Relaxed point defects in CuCdAlS3 (Cm)

Each is one defect in a periodic cell, named by the atoms that it adds and removes. Nearby atoms may have rearranged, and its site needn't be the most stable one. Unless it was free, the lattice is the bulk crystal's, which may come from another functional.

One S vacancy (Al8Cd8Cu8S23, charge +2), relaxed in r2SCAN:
47
Lattice="2.3575 7.668 -5.0035 2.3575 -7.668 -5.0035 -10.4536 0 -4.975" pbc="T T T"
Cd -2.996 -0.003 -13.421
S -2.987 -1.952 -11.904
S -2.985 1.947 -11.906
Al -5.245 -1.949 -11.796
Al -5.242 1.944 -11.794
Al 1.468 0.001 -11.289
S -5.889 -3.867 -10.683
S -5.87 -0.002 -10.688
S -5.887 3.86 -10.68
Cu -1.722 -1.949 -9.964
Cu -1.724 1.946 -9.966
Cu -8.097 3.852 -9.97
S -8.51 -1.918 -8.875
S -2.124 -0.002 -8.859
S -8.51 1.913 -8.875
S -8.531 -5.759 -8.814
S -2.166 -3.862 -8.799
S -2.169 3.859 -8.8
S -8.533 5.754 -8.817
Cd -4.65 -3.843 -8.455
Cd -4.591 -0.004 -8.481
Cd -4.651 3.836 -8.45
Cd 1.819 -1.951 -8.347
Cd 1.821 1.95 -8.344
S -5.335 -1.897 -6.983
S -5.336 1.889 -6.981
S 1.09 -3.879 -6.925
Al -7.569 -1.953 -6.875
Al -1.169 -0.001 -6.868
S 1.063 -0.002 -6.949
Al -7.571 1.946 -6.874
S 1.088 3.88 -6.925
Al -1.127 -3.841 -6.839
Al -1.128 3.843 -6.84
S -8.237 -0.004 -5.801
S -1.843 -5.753 -5.654
S -1.779 -1.923 -5.687
S -1.776 1.924 -5.687
S -1.842 5.756 -5.654
Cu -3.917 -2.412 -5.371
Cu -3.916 2.41 -5.372
Cu 2.355 -3.857 -4.995
Cu -10.435 -0.002 -4.967
Cu 2.368 -0.002 -5.047
Cd -0.499 -1.968 -3.466
Cd -0.498 1.97 -3.463
S -1.217 0 -1.995

One S vacancy (Al8Cd8Cu8S23, charge -2), relaxed in r2SCAN:
47
Lattice="2.3575 7.668 -5.0035 2.3575 -7.668 -5.0035 -10.4536 0 -4.975" pbc="T T T"
S -3.03 -1.941 -11.955
Al -5.27 -1.886 -11.915
Al -5.254 1.941 -11.85
S -3.008 1.942 -11.914
S -5.909 -3.806 -10.745
S -5.903 0.004 -10.7
S -5.858 3.881 -10.707
Cu -1.75 -1.967 -9.976
Cu -1.552 1.871 -10.042
S -8.554 5.885 -8.951
S -8.529 -5.741 -8.869
S -8.506 1.983 -8.875
S -2.057 3.781 -8.862
S -2.144 -3.901 -8.84
S -2.102 -0.018 -8.839
Cd -4.62 -3.862 -8.494
Cd 1.753 -1.955 -8.516
Cd -4.58 0.01 -8.459
Cd 1.767 1.996 -8.502
Cd -4.533 3.867 -8.498
S 1.081 -3.865 -7.015
S -5.344 -1.938 -7.024
S 1.094 0.01 -7.032
S -5.257 1.965 -6.985
S 1.087 3.927 -7.009
Al -7.595 -1.879 -6.932
Al -7.5 1.956 -6.917
Al -1.155 -3.856 -6.826
Al -1.155 -0.038 -6.794
Al -1.146 3.723 -6.8
S -1.7 -5.894 -5.813
S -8.054 0.046 -5.695
S -1.913 5.638 -5.724
S -1.744 -1.952 -5.65
S -1.696 1.847 -5.598
Cu -3.999 -1.956 -5.075
Cu 2.323 3.89 -5.053
Cu 2.242 -3.718 -4.99
Cu 2.26 -0.01 -4.993
Cu -3.941 1.874 -5.041
S -4.634 -0.041 -3.987
S 1.663 -1.864 -3.805
Cd -7.012 0.018 -3.365
Cd -0.997 -1.204 -2.687
Cd -0.254 1.447 -2.449
Al -3.418 -0.285 -2.132
Cu 0.102 0.095 -0.237

One S vacancy (Al8Cd8Cu8S23, charge +1, atomic moments summing to 0.5 μB), loosely relaxed in r2SCAN:
47
Lattice="2.3575 7.668 -5.0035 2.3575 -7.668 -5.0035 -10.4536 0 -4.975" pbc="T T T"
Cd -3.069 -0.005 -13.429
S -3 -1.939 -11.892
S -2.997 1.931 -11.894
Al -5.253 -1.957 -11.798
Al -5.251 1.952 -11.797
Al 1.665 -0.002 -10.817
S -5.883 -3.87 -10.673
S -5.878 -0.003 -10.687
S -5.881 3.865 -10.671
Cu -1.682 -1.937 -9.98
Cu -1.68 1.932 -9.982
Cu -8.073 -0.002 -9.936
S -8.522 -1.947 -8.866
S -8.521 1.945 -8.866
S -8.514 -5.745 -8.818
S -2.177 -3.83 -8.82
S -2.091 -0.001 -8.848
S -2.177 3.825 -8.822
S -8.514 5.744 -8.819
Cd -4.557 -0.003 -8.502
Cd -4.642 -3.868 -8.438
Cd 1.781 -1.816 -8.433
Cd 1.783 1.818 -8.429
Cd -4.64 3.86 -8.436
S 1.099 -3.797 -6.984
S -5.336 -1.893 -7.004
S -5.335 1.886 -7.001
S 1.099 3.8 -6.983
Al -1.124 -3.826 -6.857
Al -7.568 -1.959 -6.881
Al -7.567 1.954 -6.882
Al -1.124 3.824 -6.858
Al -1.18 0 -6.828
S 1.036 -0.001 -6.817
S -8.212 -0.002 -5.82
S -1.864 -5.683 -5.741
S -1.799 -1.925 -5.686
S -1.797 1.924 -5.685
S -1.868 5.68 -5.746
Cu -3.928 -2.448 -5.393
Cu -3.927 2.445 -5.392
Cu 2.336 -3.86 -5.041
Cu -10.44 0 -4.983
Cu 2.338 3.858 -5.041
Cd -0.528 -1.969 -3.447
Cd -0.527 1.971 -3.445
S -1.213 0 -2.022

One S vacancy (Al8Cd8Cu8S23, charge -3, atomic moments summing to 0.5 μB), loosely relaxed in r2SCAN:
47
Lattice="2.3575 7.668 -5.0035 2.3575 -7.668 -5.0035 -10.4536 0 -4.975" pbc="T T T"
Al -5.275 -1.914 -11.86
S -3.031 -1.944 -11.931
Al -5.27 1.933 -11.852
S -3.024 1.939 -11.911
S -5.908 -3.839 -10.705
S -5.914 0.006 -10.681
S -5.891 3.87 -10.706
Cu -1.64 -1.953 -10.019
Cu -1.558 1.888 -10.035
S -8.533 -5.78 -8.876
S -2.116 -3.872 -8.873
S -2.095 -0.02 -8.868
S -2.084 3.809 -8.893
S -8.53 5.842 -8.887
S -8.633 1.939 -8.827
Cd 1.752 -1.947 -8.58
Cd 1.74 1.941 -8.555
Cd -4.582 -3.883 -8.483
Cd -4.553 3.875 -8.493
Cd -4.567 0.013 -8.449
S 1.077 -3.769 -6.984
S -5.355 -1.95 -7.044
S 1.085 -0.012 -7.039
S -5.318 1.966 -7.011
S 1.077 3.805 -7.008
Al -7.608 -1.876 -6.908
Al -7.57 1.922 -6.906
Al -1.157 -3.802 -6.836
Al -1.163 -0.027 -6.811
Al -1.158 3.757 -6.836
S -1.733 -5.822 -5.842
S -1.827 5.721 -5.808
S -1.775 -1.926 -5.681
S -1.749 1.878 -5.674
S -8.03 0.03 -5.636
Cu -10.327 0.065 -5.202
Cu -4.016 -1.94 -5.115
Cu -3.977 1.885 -5.074
Cu 2.24 -3.746 -4.969
Cu 2.253 0.002 -5.002
Cu 2.269 3.832 -5.017
S -4.595 -0.032 -4.004
S 1.702 -1.873 -3.808
Cd -6.946 0.005 -3.317
Cd -0.573 1.435 -2.462
Cd -0.722 -1.317 -2.344
Al -3.148 -0.091 -2.288

One Al vacancy (Al7Cd8Cu8S24, charge -3), loosely relaxed in r2SCAN:
47
Lattice="2.3575 7.668 -5.0035 2.3575 -7.668 -5.0035 -10.4536 0 -4.975" pbc="T T T"
S -3.006 -1.878 -11.924
S -3.004 1.875 -11.925
Al -5.228 -1.914 -11.843
Al -5.227 1.912 -11.841
S -5.857 -3.85 -10.679
S -5.856 3.849 -10.678
S -5.872 -0.002 -10.649
Cu -1.647 -1.966 -10.001
Cu -1.649 1.965 -10.005
S -2.107 -0.003 -8.861
S -8.541 -5.777 -8.824
S -2.139 -3.857 -8.834
S -8.576 -1.929 -8.835
S -8.574 1.929 -8.836
S -2.139 3.853 -8.835
S -8.541 5.777 -8.825
Cd 1.734 -1.949 -8.573
Cd 1.733 1.948 -8.572
Cd -4.58 -3.904 -8.404
Cd -4.555 -0.001 -8.398
Cd -4.58 3.902 -8.403
S 1.072 -3.802 -6.961
S -5.344 -1.946 -6.979
S 1.096 -0.001 -7.005
S -5.344 1.943 -6.978
S 1.071 3.801 -6.959
Al -7.581 -1.9 -6.857
Al -7.581 1.898 -6.857
Al -1.189 -3.849 -6.791
Al -1.145 -0.002 -6.847
Al -1.191 3.844 -6.791
S -1.845 -5.641 -5.692
S -1.8 -1.885 -5.697
S -8.159 -0.001 -5.658
S -1.8 1.88 -5.697
S -1.844 5.635 -5.692
Cu 2.335 -3.853 -5.023
Cu -4.075 -1.838 -5.005
Cu 2.317 -0.001 -5.028
Cu -4.08 1.833 -4.999
Cu 2.336 3.853 -5.023
S -4.347 -0.005 -3.777
Cd -6.706 -0.002 -3.402
Cd -0.646 -1.801 -3.339
Cd -0.644 1.801 -3.341
S -1.372 0.001 -1.893
Cu 0.014 0.003 -0.13

One Al vacancy (Al7Cd8Cu8S24, charge -2, atomic moments summing to 0.8 μB), relaxed in r2SCAN:
47
Lattice="2.3575 7.668 -5.0035 2.3575 -7.668 -5.0035 -10.4536 0 -4.975" pbc="T T T"
Al -5.232 -1.913 -11.854
S -2.997 -1.888 -11.94
Al -5.231 1.91 -11.851
S -2.998 1.876 -11.94
S -5.857 -3.842 -10.679
S -5.87 -0.002 -10.662
S -5.857 3.839 -10.677
Cu -1.643 -1.962 -10.012
Cu -1.644 1.95 -10.015
S -2.12 -0.006 -8.858
S -8.54 -5.771 -8.834
S -2.147 -3.828 -8.813
S -8.562 -1.928 -8.831
S -8.563 1.923 -8.831
S -2.143 3.824 -8.822
S -8.54 5.774 -8.836
Cd 1.74 -1.934 -8.584
Cd 1.739 1.936 -8.581
Cd -4.608 -3.886 -8.411
Cd -4.577 -0.011 -8.422
Cd -4.599 3.877 -8.414
S 1.08 -3.788 -6.969
S 1.098 -0.001 -7.006
S -5.343 1.923 -6.958
S 1.081 3.789 -6.964
S -5.341 -1.936 -6.95
Al -1.168 -3.835 -6.771
Al -7.59 -1.902 -6.844
Al -1.135 -0.004 -6.845
Al -7.593 1.897 -6.844
Al -1.167 3.839 -6.782
S -1.845 -5.643 -5.714
S -1.797 -1.877 -5.68
S -1.788 1.877 -5.686
S -1.848 5.643 -5.717
S -8.163 -0.001 -5.64
Cu 2.334 -3.847 -5.026
Cu -4.1 -1.872 -4.963
Cu 2.32 -0.003 -5.03
Cu -4.085 1.9 -4.99
Cu 2.335 3.844 -5.021
S -4.339 0.018 -3.836
Cd -6.735 -0.008 -3.399
Cd -0.619 -1.806 -3.32
Cd -0.62 1.802 -3.317
S -1.391 -0.003 -1.894
Cu 0.007 0.005 -0.129

One interstitial S atom (Al8Cd8Cu8S25, charge -2), loosely relaxed in r2SCAN:
49
Lattice="2.3575 7.668 -5.0035 2.3575 -7.668 -5.0035 -10.4536 0 -4.975" pbc="T T T"
Cd -2.172 0.049 -13.194
S -2.983 -1.928 -11.989
Al -5.244 -1.772 -12.034
Al -5.105 1.914 -11.869
S -2.971 1.909 -11.327
S -6.007 -3.529 -11.053
S -5.91 0.038 -10.774
S -5.912 3.79 -10.774
Cu -1.696 -1.922 -10.047
Cu -1.581 1.914 -9.541
S -5.435 -5.745 -9.377
S -8.563 -5.756 -8.852
S -2.098 -3.832 -8.865
S -8.423 1.914 -8.775
S -2.145 -0.102 -8.734
S -2.143 3.931 -8.734
Cd -4.678 0.014 -8.523
Cd -4.677 3.815 -8.524
Cd 1.881 -1.912 -8.377
Cd 1.821 1.915 -8.395
Cd -4.52 -3.894 -8.158
S 1.041 -3.879 -7.053
Al -7.603 -2.066 -7.025
S -5.342 -1.906 -6.981
S -5.329 1.915 -6.988
Al -1.168 -3.858 -6.87
S 1.051 -0.002 -6.924
S 1.05 3.834 -6.926
Al -1.175 -0.042 -6.771
Al -1.175 3.873 -6.77
Al -7.61 1.919 -6.597
S -8.356 -0.306 -6.039
S -1.811 -5.753 -5.665
S -1.803 1.915 -5.669
S -1.793 -1.975 -5.635
S -1.793 5.806 -5.634
Cu 2.368 -3.929 -5.181
Cu -4.057 1.915 -5.061
Cu -4.052 -1.918 -5.044
Cu 2.342 0.003 -4.984
Cu 2.336 3.826 -4.985
S 1.91 -2.037 -4.063
S 1.91 5.87 -4.068
S -4.456 -0.007 -3.861
Cd -0.416 1.922 -3.497
Cd -0.478 -1.924 -3.376
S -1.317 0.047 -2.057
Al -3.526 0.02 -1.866
Cu 0.011 0.089 -0.19

One interstitial S atom (Al8Cd8Cu8S25, charge -1, atomic moments summing to 0.7 μB), relaxed in r2SCAN:
49
Lattice="2.3575 7.668 -5.0035 2.3575 -7.668 -5.0035 -10.4536 0 -4.975" pbc="T T T"
S -2.953 -1.862 -12.008
Al -5.191 -1.771 -11.999
Al -5.159 1.889 -11.829
S -2.965 1.766 -11.502
S -6.207 -3.576 -11.269
S -5.904 0.002 -10.725
S -5.89 3.77 -10.722
Cu -1.688 -1.917 -10.061
Cu -1.59 1.891 -9.685
S -5.41 -5.288 -9.522
S -8.519 5.834 -9.011
S -2.061 -3.825 -8.859
S -8.554 -1.997 -8.922
S -8.55 -5.786 -8.825
S -2.128 -0.092 -8.757
S -8.454 1.846 -8.82
S -2.137 3.878 -8.785
Cd -4.632 0.006 -8.498
Cd -4.648 3.845 -8.462
Cd 1.872 -1.948 -8.416
Cd 1.819 1.886 -8.394
Cd -4.336 -3.891 -7.827
S 1.047 -3.881 -7.014
S -5.313 1.915 -6.997
Al -1.146 -3.852 -6.856
Al -7.592 -2.058 -6.929
S -5.347 -1.861 -6.913
S 1.06 -0.045 -6.947
S 1.059 3.806 -6.926
Al -1.166 -0.047 -6.782
Al -1.173 3.837 -6.802
Al -7.58 1.922 -6.708
S -8.269 -0.246 -5.854
S -1.8 -5.754 -5.66
S -1.802 1.9 -5.673
S -1.793 5.766 -5.662
S -1.798 -1.967 -5.637
Cu 2.277 -3.885 -5.07
Cu -4.054 1.914 -5.052
Cu -4.038 -1.898 -4.976
Cu 2.341 -0.044 -5.03
Cu 2.336 3.793 -4.984
S -4.512 0.02 -3.848
Cd -7.031 0.108 -3.51
Cd -0.453 1.913 -3.478
Cd -0.531 -1.946 -3.378
S -1.325 0.024 -2.026
Al -3.552 0.008 -1.858
Cu 0.019 0.062 -0.161

One interstitial Cd atom (Al8Cd9Cu8S24, charge +2), loosely relaxed in r2SCAN:
49
Lattice="2.3575 7.668 -5.0035 2.3575 -7.668 -5.0035 -10.4536 0 -4.975" pbc="T T T"
Cd -3.91 0.013 -13.615
S -3.127 -1.943 -12.002
Cd -1.455 0.021 -11.983
S -3.128 1.978 -11.999
Al -5.39 -1.976 -11.733
Al -5.389 2.001 -11.732
S -5.913 -3.915 -10.671
S -5.907 0.013 -10.662
S -5.914 3.943 -10.673
Cu -1.664 -1.887 -10.039
Cu -1.653 1.932 -10.038
Cu 4.2 0.016 -9.856
S -2.11 -3.811 -8.905
S -8.499 -1.943 -8.934
S -2.161 0.024 -8.878
S -8.5 1.973 -8.935
S -2.108 3.855 -8.906
S -8.601 -5.682 -8.796
S -8.604 5.714 -8.796
Cd -4.561 -3.802 -8.503
Cd -4.561 3.835 -8.504
Cd 1.687 -1.899 -8.449
Cd -4.638 0.017 -8.398
Cd 1.693 1.945 -8.446
S 1.054 -3.845 -6.999
S -5.296 -1.947 -6.977
S 1.048 0.021 -6.973
S -5.293 1.979 -6.973
S 1.054 3.893 -7.002
Al -1.174 -3.78 -6.889
Al -7.528 -1.925 -6.944
Al -1.183 0.023 -6.863
Al -7.526 1.957 -6.946
Al -1.175 3.821 -6.889
S -8.229 0.018 -5.987
S -1.773 -5.75 -5.761
S -1.776 5.795 -5.768
S -1.831 -1.885 -5.718
S -1.834 1.929 -5.715
Cu 2.322 -3.856 -5.094
Cu 2.318 3.885 -5.099
Cu -4.058 -1.876 -5.022
Cu 2.317 0.013 -5.043
Cu -4.061 1.918 -5.015
S -4.493 0.018 -3.841
Cd -0.495 -1.927 -3.517
Cd -0.495 1.977 -3.517
S -1.137 0.023 -2.006
Al -3.316 0.023 -1.947

One interstitial Cd atom (Al8Cd9Cu8S24, charge +1, atomic moments summing to 0.6 μB), loosely relaxed in r2SCAN:
49
Lattice="2.3575 7.668 -5.0035 2.3575 -7.668 -5.0035 -10.4536 0 -4.975" pbc="T T T"
Cd -4.062 0.016 -13.739
Cd -1.695 0.03 -12.188
S -3.021 -2.101 -11.852
Al -5.279 -1.903 -11.792
Al -5.276 1.93 -11.794
S -3.02 2.15 -11.836
S -5.876 -3.88 -10.723
S -5.875 3.91 -10.727
S -5.887 0.014 -10.643
Cu -1.639 -1.886 -9.993
Cu -1.629 1.932 -9.978
Cu 4.009 0.016 -9.866
S -8.49 -1.969 -8.968
S -8.49 1.996 -8.966
S -2.089 -3.826 -8.859
S -2.086 3.872 -8.854
S -8.637 -5.663 -8.805
S -2.138 0.02 -8.845
S -8.634 5.695 -8.806
Cd -4.555 3.841 -8.551
Cd -4.556 -3.805 -8.548
Cd 1.68 -1.907 -8.419
Cd -4.618 0.019 -8.398
Cd 1.676 1.951 -8.417
S 1.046 -3.858 -6.984
Al -7.508 -1.933 -6.98
S -5.277 -1.943 -6.991
Al -7.505 1.965 -6.98
S -5.274 1.981 -6.989
S 1.047 3.901 -6.979
S 1.043 0.02 -6.947
Al -1.181 -3.809 -6.845
Al -1.186 0.02 -6.831
Al -1.179 3.851 -6.839
S -8.224 0.017 -6.104
S -1.785 -5.769 -5.73
S -1.827 -1.895 -5.687
S -1.829 1.936 -5.686
S -1.789 5.81 -5.727
Cu 2.372 -3.878 -5.122
Cu 2.374 3.904 -5.119
Cu -4.071 -1.881 -5.018
Cu 2.333 0.014 -5.024
Cu -4.072 1.921 -5.012
S -4.538 0.018 -3.841
Cd -0.474 -1.93 -3.496
Cd -0.474 1.971 -3.496
S -1.207 0.02 -2.036
Al -3.4 0.019 -1.931

One interstitial Al atom (Al9Cd8Cu8S24, charge +3), loosely relaxed in r2SCAN:
49
Lattice="2.3575 7.668 -5.0035 2.3575 -7.668 -5.0035 -10.4536 0 -4.975" pbc="T T T"
S -2.976 1.95 -12.009
Al -5.285 -1.897 -11.864
S -3.034 -1.735 -11.856
Al -5.299 1.829 -11.886
S -5.922 -3.838 -10.759
S -5.92 -0.004 -10.667
S -5.522 3.83 -10.568
Cu -1.653 -1.919 -10
Cu -1.67 1.902 -9.998
S -8.562 -5.725 -8.859
S -2.041 -3.839 -8.868
S -8.563 -1.947 -8.86
S -8.555 1.862 -8.862
S -8.552 5.799 -8.863
Cd -4.47 -3.84 -8.754
S -2.073 -0.01 -8.847
S -2.219 3.83 -8.784
Cd -4.501 0.147 -8.582
Cd 1.777 1.863 -8.454
Cd 1.78 -1.923 -8.428
Cd -4.662 3.831 -7.863
S 1.077 -3.835 -6.952
S -5.335 -1.956 -7.007
S 1.121 3.834 -6.998
Al -7.657 -1.836 -6.883
S 1.071 -0.015 -6.949
S -5.39 1.731 -6.855
Al -7.641 1.892 -6.862
Al -1.141 -3.837 -6.829
Al -1.149 -0.001 -6.821
Al -1.067 3.832 -6.724
Al -5.61 -3.837 -5.796
S -1.831 -5.745 -5.698
S -1.832 -1.928 -5.698
S -8.277 -0.001 -5.666
S -1.814 1.925 -5.704
S -1.814 5.738 -5.703
Cu 2.317 -7.632 -5.034
Cu 2.339 -3.836 -5.05
Cu -4.031 -1.908 -4.999
Cu 2.316 -0.04 -5.035
Cu -4.01 1.909 -4.997
Cu 1.871 3.83 -4.873
S -4.431 0.002 -3.843
Cd -6.859 -0.151 -3.58
Cd -0.581 -1.863 -3.452
Cd -0.58 1.922 -3.425
S -1.286 0.013 -1.944
Al -3.506 -0.005 -1.817

One interstitial Al atom (Al9Cd8Cu8S24, charge +2, atomic moments summing to 0.5 μB), relaxed in r2SCAN:
49
Lattice="2.3575 7.668 -5.0035 2.3575 -7.668 -5.0035 -10.4536 0 -4.975" pbc="T T T"
S -3.016 1.786 -12.124
Al -5.278 1.804 -11.943
Al -5.255 -1.908 -11.835
S -3.014 -1.807 -11.841
S -5.914 -3.837 -10.726
S -5.934 0.001 -10.695
S -5.369 3.83 -10.658
Cu -1.657 -1.89 -9.971
Cu -1.691 1.921 -10.023
S -2.04 -3.836 -8.879
S -2.093 0.024 -8.836
S -8.526 1.86 -8.836
S -8.523 5.799 -8.837
Cd -4.473 -3.84 -8.679
S -2.185 3.836 -8.68
Cd -4.538 0.195 -8.593
Cd 1.812 -1.902 -8.392
Cd 1.725 1.893 -8.439
Cd -4.647 3.829 -8.003
S -5.371 -1.799 -7.114
S 1.056 -3.835 -6.968
Al -7.635 -1.814 -6.937
S 1.058 0 -6.934
S 1.09 3.835 -6.938
Al -1.173 -3.835 -6.835
Al -1.166 0.006 -6.811
S -5.374 1.799 -6.836
Al -7.614 1.9 -6.831
Al -1.118 3.835 -6.661
Al -5.38 -3.843 -5.932
S -1.841 -5.747 -5.702
S -1.84 -1.924 -5.7
S -8.292 -0.01 -5.693
S -1.806 1.894 -5.636
S -1.805 5.773 -5.631
Cu 2.336 -3.837 -5.074
Cu 2.309 -7.624 -5.014
Cu -4.054 -1.923 -5.028
Cu 2.311 -0.049 -5.018
Cu -4.014 1.886 -4.968
Cu 1.87 3.829 -4.83
S 1.831 -5.711 -3.904
S 1.836 -1.962 -3.904
S -4.448 -0.028 -3.832
Cd -6.893 -0.206 -3.593
Cd -0.627 -1.892 -3.437
Cd -0.551 1.9 -3.391
S -1.299 -0.002 -1.93
Al -3.523 -0.009 -1.806

S in place of one Al atom (Al7Cd8Cu8S25, charge +1), relaxed in r2SCAN:
48
Lattice="2.3575 7.668 -5.0035 2.3575 -7.668 -5.0035 -10.4536 0 -4.975" pbc="T T T"
S -2.975 -1.918 -11.946
S -2.978 1.919 -11.94
Al -5.218 -1.898 -11.85
Al -5.221 1.896 -11.845
S -5.859 -3.815 -10.683
S -5.868 -0.003 -10.675
S -5.856 3.815 -10.679
Cu -8.086 -3.83 -9.972
Cu -1.717 -2.005 -9.989
Cu -1.711 1.992 -9.982
Cu -8.081 3.832 -9.974
S -2.138 -0.007 -8.886
S -8.533 5.765 -8.851
S -8.531 -5.766 -8.85
S -2.179 -3.892 -8.795
S -8.516 -1.91 -8.823
S -8.517 1.909 -8.827
S -2.169 3.881 -8.794
Cd -4.65 -3.818 -8.411
Cd 1.804 -1.947 -8.438
Cd -4.595 -0.002 -8.445
Cd 1.806 1.936 -8.435
Cd -4.64 3.816 -8.411
S 1.1 -0.005 -6.973
S 1.064 -3.851 -6.902
S -5.347 -1.887 -6.917
Al -1.13 -0.007 -6.905
S -5.349 1.886 -6.921
S 1.069 3.843 -6.904
Al -1.18 -3.78 -6.795
Al -7.589 -1.924 -6.808
Al -7.59 1.925 -6.811
Al -1.176 3.773 -6.789
S -1.806 -1.847 -5.708
S -1.806 1.834 -5.712
S -8.243 0.001 -5.64
S -1.918 -5.436 -5.509
S -1.919 5.42 -5.505
Cu -4.036 -1.955 -5.039
Cu 2.344 -0.001 -5.03
Cu -4.036 1.945 -5.043
S -4.297 -0.003 -3.893
Cd -0.528 -2.072 -3.516
Cd -0.529 2.069 -3.52
Cd -6.944 0.003 -3.385
S -3.372 0.002 -2.058
S -1.27 0 -2.112
Cu -0.091 -0.001 -0.121

Cu in place of one S atom (Al8Cd8Cu9S23, charge +3), loosely relaxed in r2SCAN:
48
Lattice="2.3575 7.668 -5.0035 2.3575 -7.668 -5.0035 -10.4536 0 -4.975" pbc="T T T"
Cu -5.684 0 -14.942
Cd -2.942 0.005 -13.429
S -3.006 -1.956 -11.93
S -3.001 1.965 -11.928
Al -5.264 -1.942 -11.831
Al -5.259 1.946 -11.827
Al 1.251 -0.003 -11.589
S -5.895 -3.85 -10.696
S -5.858 0.002 -10.709
S -5.895 3.853 -10.693
Cu -1.769 -1.953 -9.969
Cu -8.049 0 -10.015
Cu -1.762 1.956 -9.968
S -8.561 -5.75 -8.854
S -8.437 -1.914 -8.863
S -2.146 0.002 -8.867
S -8.438 1.914 -8.864
S -8.567 5.751 -8.858
S -2.196 -3.86 -8.802
S -2.199 3.861 -8.801
Cd -4.628 0.001 -8.479
Cd -4.694 -3.796 -8.447
Cd 1.786 -1.91 -8.413
Cd 1.792 1.902 -8.409
Cd -4.694 3.802 -8.443
S 1.045 -3.815 -6.919
S -5.3 -1.87 -6.908
Al -1.125 -0.002 -6.91
S 1.092 -0.004 -6.939
S -5.299 1.873 -6.908
S 1.045 3.811 -6.922
Al -1.173 -3.874 -6.839
Al -7.535 -1.95 -6.84
Al -7.534 1.952 -6.842
Al -1.172 3.871 -6.84
S -8.259 0.002 -5.805
S -1.891 -5.763 -5.681
S -1.896 5.758 -5.683
S -1.767 -1.857 -5.63
S -1.765 1.854 -5.629
Cu -3.909 -2.181 -5.162
Cu -3.906 2.182 -5.161
Cu 2.349 -3.851 -5.017
Cu 2.347 3.85 -5.018
Cu -2.522 0.007 -4.046
Cd -0.373 -2.086 -3.391
Cd -0.374 2.077 -3.383
S -1.314 -0.007 -2.07

Cu in place of one S atom (Al8Cd8Cu9S23, charge -1), relaxed in r2SCAN:
48
Lattice="2.3575 7.668 -5.0035 2.3575 -7.668 -5.0035 -10.4536 0 -4.975" pbc="T T T"
S -6.065 1.773 -13.581
S -3.162 -1.858 -11.915
Al -5.502 -1.966 -11.821
Al -5.071 1.947 -11.474
Cu -6.312 -0.042 -10.806
S -5.925 -4.007 -10.712
S -5.754 4.021 -10.663
Cu -7.999 3.739 -10.155
Cu -1.736 -1.891 -10.079
Cu -1.648 1.967 -10.035
Cu -8.107 -4.049 -9.916
Cu -8.101 7.613 -9.939
Cd -4.677 0.522 -8.984
S -8.545 5.591 -8.974
S -2.105 -3.809 -8.862
S -2.158 0.033 -8.91
S -8.433 1.853 -8.919
S -2.171 3.897 -8.904
S -8.574 -2.081 -8.835
Cd -4.616 -3.684 -8.51
Cd 1.908 1.857 -8.452
Cd 1.847 -1.981 -8.439
Cd -4.65 3.938 -8.337
S -5.281 -1.638 -7.201
S -5.222 -5.629 -6.994
S 0.999 -0.051 -7.011
S 1.048 3.773 -7.029
S 1.095 -3.902 -6.933
Al -1.152 -3.85 -6.867
Al -7.481 -1.836 -6.891
Al -1.247 -0.007 -6.914
S -5.292 1.943 -6.897
Al -1.193 3.838 -6.912
Al -7.515 1.861 -6.848
S -1.765 -5.762 -5.679
S -1.832 -1.927 -5.717
S -8.224 -0.004 -5.707
S -1.811 1.92 -5.717
S -1.82 5.738 -5.708
Cu -4.126 -1.869 -5.192
Cu -4.036 1.907 -4.959
Cu 1.847 -0.142 -4.906
S -4.525 -0.023 -3.849
Cd -0.493 1.893 -3.488
Cd -0.6 -1.928 -3.44
Cd -7.029 0.01 -3.384
Al -3.528 -0.012 -1.864
S -1.276 0.006 -1.95

Cu in place of one S atom (Al8Cd8Cu9S23, charge -3), relaxed in r2SCAN:
48
Lattice="2.3575 7.668 -5.0035 2.3575 -7.668 -5.0035 -10.4536 0 -4.975" pbc="T T T"
S -2.9 -1.956 -11.944
S -2.906 1.957 -11.943
Al -5.185 -1.912 -11.724
Al -5.194 1.926 -11.735
Cu -6.37 0.009 -10.975
S -5.764 -3.977 -10.724
S -5.763 3.984 -10.717
Cu -1.586 -1.902 -10.027
Cu 4.666 0.009 -9.98
Cu -1.578 1.907 -10.038
Cd -4.73 -0.005 -9.169
S -8.328 -5.657 -8.904
S -2.142 -3.813 -8.861
S -8.562 -1.941 -8.859
S -2.249 0.007 -8.922
S -8.553 1.945 -8.864
S -2.134 3.81 -8.859
S -8.327 5.684 -8.893
Cd -4.621 -3.797 -8.434
Cd -4.611 3.796 -8.432
Cd 2.515 1.666 -7.264
Cd 2.523 -1.673 -7.238
S 1.041 -3.78 -7.053
S -5.289 -1.771 -7.092
S 0.607 -0.008 -7.101
S -5.287 1.771 -7.094
S 1.046 3.782 -7.03
Al -7.499 -1.845 -6.887
Al -1.538 0 -6.859
Al -7.497 1.85 -6.889
Al -1.194 -3.902 -6.843
Al -1.191 3.901 -6.839
S -1.942 -1.981 -5.694
S -8.205 0.004 -5.724
S -1.939 1.979 -5.691
S -1.702 -5.763 -5.633
S -1.705 5.763 -5.634
Cu 2.414 -3.812 -5.182
Cu 2.423 3.833 -5.157
Cu -4.187 1.914 -5.051
Cu -4.189 -1.917 -5.047
Cu 1.751 0.004 -5.047
S -4.512 0.001 -3.83
Cd -0.599 -1.961 -3.477
Cd -0.589 1.952 -3.48
Cd -7.006 0.002 -3.411
S -1.274 -0.001 -2.009
Al -3.539 -0.001 -1.792
